Relaxed structures from a DFT study of Co(cyclo[CCHCHCHCH])(CO)2 adsorbed on Al/Co-terminated CoAl(110)

They can include metastable forms and reference structures, such as a clean host or a free molecule. Learned potentials proposed many of the starting structures, and made any amorphous part.

A slab (Al56C7Co57H4O2), relaxed in rev-vdW-DF2 with the first 56 atoms held:
126
Lattice="13.9062 0 0 -4.6354 11.472 0 0 0 25" pbc="T T F"
Al 0 0 6
Al 6.953 0 6
Co 4.635 0.819 6
Co 11.589 0.819 6
Al 2.318 1.639 6
Al 9.271 1.639 6
Co 0 2.458 6
Co 6.953 2.458 6
Al 4.635 3.278 6
Al 11.589 3.278 6
Co 2.318 4.097 6
Co 9.271 4.097 6
Al 0 4.917 6
Al 6.953 4.917 6
Co -2.318 5.736 6
Co 4.635 5.736 6
Al 2.318 6.555 6
Al 9.271 6.555 6
Co 0 7.375 6
Co 6.953 7.375 6
Al -2.318 8.194 6
Al 4.635 8.194 6
Co 2.318 9.014 6
Co 9.271 9.014 6
Al 0 9.833 6
Al 6.953 9.833 6
Co -2.318 10.653 6
Co 4.635 10.653 6
Al 3.477 0 8.007
Al 10.43 0 8.007
Co 1.159 0.819 8.007
Co 8.112 0.819 8.007
Al 5.794 1.639 8.007
Al 12.747 1.639 8.007
Co 3.477 2.458 8.007
Co 10.43 2.458 8.007
Al 1.159 3.278 8.007
Al 8.112 3.278 8.007
Co -1.159 4.097 8.007
Co 5.794 4.097 8.007
Al 3.477 4.917 8.007
Al 10.43 4.917 8.007
Co 1.159 5.736 8.007
Co 8.112 5.736 8.007
Al -1.159 6.555 8.007
Al 5.794 6.555 8.007
Co 3.477 7.375 8.007
Co 10.43 7.375 8.007
Al 1.159 8.194 8.007
Al 8.112 8.194 8.007
Co -1.159 9.014 8.007
Co 5.794 9.014 8.007
Al -3.477 9.833 8.007
Al 3.477 9.833 8.007
Co 1.159 10.653 8.007
Co 8.112 10.653 8.007
Al 6.954 0 10.013
Co 4.64 0.824 9.995
Co 11.571 0.814 9.973
Al 2.332 1.641 10.027
Al 9.27 1.641 10.038
Co 0.014 2.468 9.983
Co 6.958 2.454 9.994
Al 4.641 3.28 10.013
Al 11.585 3.286 10.02
Co 2.322 4.102 9.983
Co 9.28 4.077 10.015
Al -0.003 4.92 10.044
Al 6.949 4.916 10.008
Co -2.303 5.719 10.018
Co 4.633 5.734 9.992
Al 2.318 6.558 10.013
Al 9.265 6.557 10.008
Co 0.003 7.371 9.995
Co 6.946 7.375 9.997
Al -2.317 8.197 10.008
Al 4.632 8.192 10.015
Co 2.318 9.016 9.992
Co 9.25 9.021 10.006
Al 0.005 9.834 10.015
Al 6.949 9.82 10.023
Co -2.319 10.674 10.018
Co 4.633 10.652 9.985
Al -4.626 11.448 10.02
Al 12.78 1.592 11.844
Co 8.105 0.807 11.945
Co 3.499 2.477 11.943
Co 5.798 4.098 11.939
Co 8.092 5.738 11.926
Co 1.177 5.753 11.947
Co 3.47 7.372 11.938
Co 10.43 7.373 11.922
Co -1.145 9.009 11.935
Co 5.78 9.003 11.946
Co 1.168 10.658 11.94
Co 1.183 0.796 12.026
Al 1.187 3.299 12.04
Co 8.137 10.625 12.043
Al 5.789 11.453 12.044
Al 5.799 1.642 12.137
Co 10.44 2.488 12.111
Al 8.09 3.29 12.114
Co -1.183 4.095 12.141
Al 3.493 4.927 12.136
Al 10.384 4.973 12.088
Al -1.163 6.578 12.121
Al 5.785 6.55 12.138
Al 1.163 8.206 12.139
Al 8.11 8.175 12.149
Al -3.452 9.78 12.095
Al 3.47 9.822 12.13
Al -1.127 11.467 12.125
C 12.815 0.166 13.706
H 1.198 0.609 13.677
C 0.091 0.994 13.876
Co 12.175 2.359 13.905
C 10.295 2.712 13.951
C -1.269 4.265 13.98
C 11.947 0.524 14.828
O 9.566 2.896 14.871
O -1.146 4.965 14.928
H 10.966 0.087 15.018
C -0.081 1.823 15.066
H 0.655 2.524 15.457
C 12.61 1.446 15.7
H 12.236 1.826 16.648

A slab (Al56C7Co57H4O2), relaxed in rev-vdW-DF2 with the first 56 atoms held:
126
Lattice="13.9062 0 0 -4.6354 11.472 0 0 0 25" pbc="T T F"
Al 0 0 6
Al 6.953 0 6
Co 4.635 0.819 6
Co 11.589 0.819 6
Al 2.318 1.639 6
Al 9.271 1.639 6
Co 0 2.458 6
Co 6.953 2.458 6
Al 4.635 3.278 6
Al 11.589 3.278 6
Co 2.318 4.097 6
Co 9.271 4.097 6
Al 0 4.917 6
Al 6.953 4.917 6
Co -2.318 5.736 6
Co 4.635 5.736 6
Al 2.318 6.555 6
Al 9.271 6.555 6
Co 0 7.375 6
Co 6.953 7.375 6
Al -2.318 8.194 6
Al 4.635 8.194 6
Co 2.318 9.014 6
Co 9.271 9.014 6
Al 0 9.833 6
Al 6.953 9.833 6
Co -2.318 10.653 6
Co 4.635 10.653 6
Al 3.477 0 8.007
Al 10.43 0 8.007
Co 1.159 0.819 8.007
Co 8.112 0.819 8.007
Al 5.794 1.639 8.007
Al 12.747 1.639 8.007
Co 3.477 2.458 8.007
Co 10.43 2.458 8.007
Al 1.159 3.278 8.007
Al 8.112 3.278 8.007
Co -1.159 4.097 8.007
Co 5.794 4.097 8.007
Al 3.477 4.917 8.007
Al 10.43 4.917 8.007
Co 1.159 5.736 8.007
Co 8.112 5.736 8.007
Al -1.159 6.555 8.007
Al 5.794 6.555 8.007
Co 3.477 7.375 8.007
Co 10.43 7.375 8.007
Al 1.159 8.194 8.007
Al 8.112 8.194 8.007
Co -1.159 9.014 8.007
Co 5.794 9.014 8.007
Al -3.477 9.833 8.007
Al 3.477 9.833 8.007
Co 1.159 10.653 8.007
Co 8.112 10.653 8.007
Al 0.006 0.004 10.013
Co 4.631 0.823 9.995
Co 11.597 0.82 9.993
Al 2.317 1.638 10.014
Al 9.277 1.637 10.008
Co 0.002 2.462 9.992
Co 6.939 2.474 10.016
Al 4.638 3.274 10.039
Al 11.593 3.28 10.008
Co 2.316 4.095 9.985
Co 9.261 4.118 10.017
Al -0.003 4.917 10.016
Al 6.96 4.91 10.02
Co 4.624 5.721 9.973
Co 11.584 5.74 9.996
Al 2.305 6.556 10.023
Al 9.271 6.553 10.044
Co -0.002 7.371 9.999
Co 6.967 7.383 9.983
Al -2.316 8.195 10.012
Al 4.616 8.21 10.02
Co 2.313 8.991 10.008
Co 9.277 9.015 9.983
Al -0.005 9.832 10.014
Al 6.96 9.845 10.028
Co 4.655 10.638 10.015
Co -2.318 10.652 9.991
Al 2.315 11.467 10.008
Al 5.76 6.601 11.844
Co 1.162 0.824 11.94
Co 8.113 0.815 11.921
Co 3.461 2.451 11.945
Co 10.45 2.459 11.927
Co -1.164 4.096 11.938
Co 1.151 5.728 11.945
Co 10.448 7.387 11.947
Co -1.164 9.009 11.939
Co 1.139 10.658 11.935
Co 8.14 10.671 11.943
Al 3.46 4.915 12.043
Co 3.459 7.408 12.043
Al 8.14 8.216 12.041
Co 5.78 9.042 12.025
Al 10.437 0.027 12.127
Al 5.8 1.614 12.118
Al 12.757 1.647 12.14
Al 8.159 3.22 12.089
Al 1.146 3.273 12.13
Co 5.826 4.094 12.11
Al 10.449 4.908 12.119
Co 8.099 5.714 12.142
Al -1.156 6.552 12.137
Al 1.139 8.2 12.147
Al -3.462 9.846 12.134
Al 3.429 9.869 12.096
Al -1.167 11.465 12.138
C 4.423 7.107 13.708
H 5.619 9.108 13.685
C 5.988 3.881 13.948
Co 6.278 5.774 13.906
C 5.598 7.942 13.891
C 8.227 5.574 13.982
C 4.466 6.16 14.823
O 5.921 3.133 14.869
O 8.93 5.458 14.929
H 3.726 5.378 15.002
C 6.315 7.496 15.082
H 7.218 7.955 15.482
C 5.552 6.471 15.704
H 5.779 5.983 16.648

A slab (Al56C7Co57H4O2), relaxed in rev-vdW-DF2 with the first 56 atoms held:
126
Lattice="13.9062 0 0 -4.6354 11.472 0 0 0 25" pbc="T T F"
Al 0 0 6
Al 6.953 0 6
Co 4.635 0.819 6
Co 11.589 0.819 6
Al 2.318 1.639 6
Al 9.271 1.639 6
Co 0 2.458 6
Co 6.953 2.458 6
Al 4.635 3.278 6
Al 11.589 3.278 6
Co 2.318 4.097 6
Co 9.271 4.097 6
Al 0 4.917 6
Al 6.953 4.917 6
Co -2.318 5.736 6
Co 4.635 5.736 6
Al 2.318 6.555 6
Al 9.271 6.555 6
Co 0 7.375 6
Co 6.953 7.375 6
Al -2.318 8.194 6
Al 4.635 8.194 6
Co 2.318 9.014 6
Co 9.271 9.014 6
Al 0 9.833 6
Al 6.953 9.833 6
Co -2.318 10.653 6
Co 4.635 10.653 6
Al 3.477 0 8.007
Al 10.43 0 8.007
Co 1.159 0.819 8.007
Co 8.112 0.819 8.007
Al 5.794 1.639 8.007
Al 12.747 1.639 8.007
Co 3.477 2.458 8.007
Co 10.43 2.458 8.007
Al 1.159 3.278 8.007
Al 8.112 3.278 8.007
Co -1.159 4.097 8.007
Co 5.794 4.097 8.007
Al 3.477 4.917 8.007
Al 10.43 4.917 8.007
Co 1.159 5.736 8.007
Co 8.112 5.736 8.007
Al -1.159 6.555 8.007
Al 5.794 6.555 8.007
Co 3.477 7.375 8.007
Co 10.43 7.375 8.007
Al 1.159 8.194 8.007
Al 8.112 8.194 8.007
Co -1.159 9.014 8.007
Co 5.794 9.014 8.007
Al -3.477 9.833 8.007
Al 3.477 9.833 8.007
Co 1.159 10.653 8.007
Co 8.112 10.653 8.007
Al -0.002 0.003 10.03
Al 6.948 -0.001 10.001
Co 4.631 0.819 9.994
Co 11.59 0.809 10.002
Al 2.323 1.637 10.022
Al 9.266 1.647 10.008
Co 0.022 2.445 10.01
Co 6.945 2.458 9.989
Al 4.636 3.279 10.013
Al 11.592 3.284 9.996
Co 2.32 4.098 9.991
Co 9.269 4.097 9.985
Al 0.001 4.925 10.01
Al 6.95 4.908 10.002
Co -2.315 5.738 9.988
Co 4.632 5.738 9.988
Al 9.275 6.548 10.001
Al 2.319 6.559 10.011
Co 0.005 7.376 9.993
Co 6.942 7.383 9.998
Al -2.319 8.195 10.01
Al 4.642 8.197 10.04
Co 2.323 9.013 9.994
Co 9.261 9.036 10.009
Al 0.003 9.831 10.011
Al 6.938 9.826 10.034
Co 4.647 10.644 10.024
Co -2.338 10.664 10.026
Co 8.081 0.817 11.913
Co 3.483 2.465 11.93
Co 10.44 2.499 11.913
Co -1.172 4.111 11.924
Co 5.801 4.087 11.937
Co 8.105 5.702 11.917
Co 1.164 5.755 11.939
Co 3.47 7.367 11.94
Co 10.433 7.361 11.922
Co -1.151 9.004 11.925
Co 1.172 10.656 11.94
Al 8.139 8.117 12.043
Co 8.061 10.675 12.006
Al 10.38 0.086 12.136
Co 1.176 0.871 12.097
Al 5.791 1.639 12.137
Al 12.732 1.683 12.085
Al 1.139 3.338 12.089
Al 8.114 3.264 12.125
Al 3.481 4.918 12.125
Al 10.423 4.929 12.136
Al 5.798 6.518 12.081
Al -1.157 6.555 12.134
Al 1.158 8.205 12.136
Co 5.834 9 12.109
Al 3.474 9.838 12.099
Al -1.131 11.445 12.09
Al -3.464 9.785 12.173
C 7.062 9.222 13.857
C 7.602 10.609 13.938
Co -4.486 11.186 13.905
C 1.339 1.17 13.967
H 7.698 8.397 14.226
C 5.65 9.25 14.211
C 6.497 11.399 14.496
H 5.107 8.394 14.613
C 5.373 10.604 14.66
H 11.197 0.985 14.751
O 1.82 1.905 14.765
H 4.408 10.944 15.039
C -4.052 10.486 15.432
O -3.761 9.952 16.416
